Relaxed crystal structures

CmNiSnH2 (P63/mmc), relaxed in r2SCAN:
{"group": "P6_3/mmc", "cell": {"a": 4.346, "c": 8.362}, "sites": [["Cm", "2a", 0, 0, 0], ["Ni", "2c", "1/3", "2/3", 0.25], ["Sn", "2d", "1/3", "2/3", 0.75], ["H", "4f", "1/3", "2/3", 0.0612]]}

Mn7NiSn (P3m1), relaxed in r2SCAN:
{"group": "P3m1", "cell": {"a": 4.358, "c": 8.147}, "sites": [["Sn", "1a", 0, 0, 0], ["Ni", "1b", "1/3", "2/3", 0.1131], ["Mn", "1c", "2/3", "1/3", 0.2096], ["Mn", "1a", 0, 0, 0.3335], ["Mn", "1b", "1/3", "2/3", 0.4256], ["Mn", "1c", "2/3", "1/3", 0.5392], ["Mn", "1a", 0, 0, 0.6515], ["Mn", "1b", "1/3", "2/3", 0.7572], ["Mn", "1c", "2/3", "1/3", 0.8618]]}

Mn5Ni2GaSn (P3m1), relaxed in r2SCAN:
{"group": "P3m1", "cell": {"a": 4.281, "c": 7.965}, "sites": [["Ga", "1a", 0, 0, 0], ["Ni", "1b", "1/3", "2/3", 0.0984], ["Mn", "1c", "2/3", "1/3", 0.2106], ["Mn", "1a", 0, 0, 0.3156], ["Sn", "1b", "1/3", "2/3", 0.4409], ["Ni", "1c", "2/3", "1/3", 0.5677], ["Mn", "1a", 0, 0, 0.6614], ["Mn", "1b", "1/3", "2/3", 0.7841], ["Mn", "1c", "2/3", "1/3", 0.8854]]}

Mn6NiZnSn (P3m1), relaxed in r2SCAN:
{"group": "P3m1", "cell": {"a": 4.345, "c": 8.088}, "sites": [["Sn", "1a", 0, 0, 0], ["Ni", "1b", "1/3", "2/3", 0.1112], ["Mn", "1c", "2/3", "1/3", 0.2096], ["Mn", "1a", 0, 0, 0.3349], ["Mn", "1b", "1/3", "2/3", 0.4271], ["Zn", "1c", "2/3", "1/3", 0.5406], ["Mn", "1a", 0, 0, 0.6517], ["Mn", "1b", "1/3", "2/3", 0.7566], ["Mn", "1c", "2/3", "1/3", 0.8636]]}

MnNiSn (Cmcm), relaxed in r2SCAN:
{"group": "Cmcm", "cell": {"a": 4.256, "b": 7.776, "c": 5.566}, "sites": [["Mn", "4a", 0, 0, 0], ["Ni", "4c", 0, 0.3511, 0.25], ["Sn", "4c", 0, 0.6742, 0.25]]}

Mn6NiGaSn (P3m1), relaxed in r2SCAN:
{"group": "P3m1", "cell": {"a": 4.351, "c": 8.081}, "sites": [["Sn", "1a", 0, 0, 0], ["Ni", "1b", "1/3", "2/3", 0.1107], ["Mn", "1c", "2/3", "1/3", 0.2079], ["Mn", "1a", 0, 0, 0.3353], ["Mn", "1b", "1/3", "2/3", 0.4252], ["Ga", "1c", "2/3", "1/3", 0.54], ["Mn", "1a", 0, 0, 0.6529], ["Mn", "1b", "1/3", "2/3", 0.7602], ["Mn", "1c", "2/3", "1/3", 0.8648]]}

Mn6NiZnSn (Imm2), relaxed in r2SCAN:
{"group": "Imm2", "cell": {"a": 3.76, "b": 8.107, "c": 8.63}, "sites": [["Sn", "2a", 0, 0, 0], ["Ni", "2a", 0, 0, 0.3262], ["Zn", "2a", 0, 0, 0.6465], ["Mn", "4d", 0, 0.3468, -0.0127], ["Mn", "4d", 0, 0.3252, 0.3199], ["Mn", "4d", 0, 0.3305, 0.6719]]}

Mn6NiZnSn (Cm), relaxed in r2SCAN:
{"group": "Cm", "cell": {"a": 8.294, "b": 3.987, "c": 8.139, "beta": 102.37}, "sites": [["Sn", "2a", 0, 0, 0], ["Ni", "2a", 0.3351, 0, 0.1038], ["Mn", "2a", 0.6742, 0, 0.2081], ["Mn", "2a", 0.0036, 0, 0.336], ["Mn", "2a", 0.3338, 0, 0.4234], ["Zn", "2a", 0.6677, 0, 0.537], ["Mn", "2a", -0.0013, 0, 0.6514], ["Mn", "2a", 0.3281, 0, 0.7575], ["Mn", "2a", 0.6666, 0, 0.8665]]}
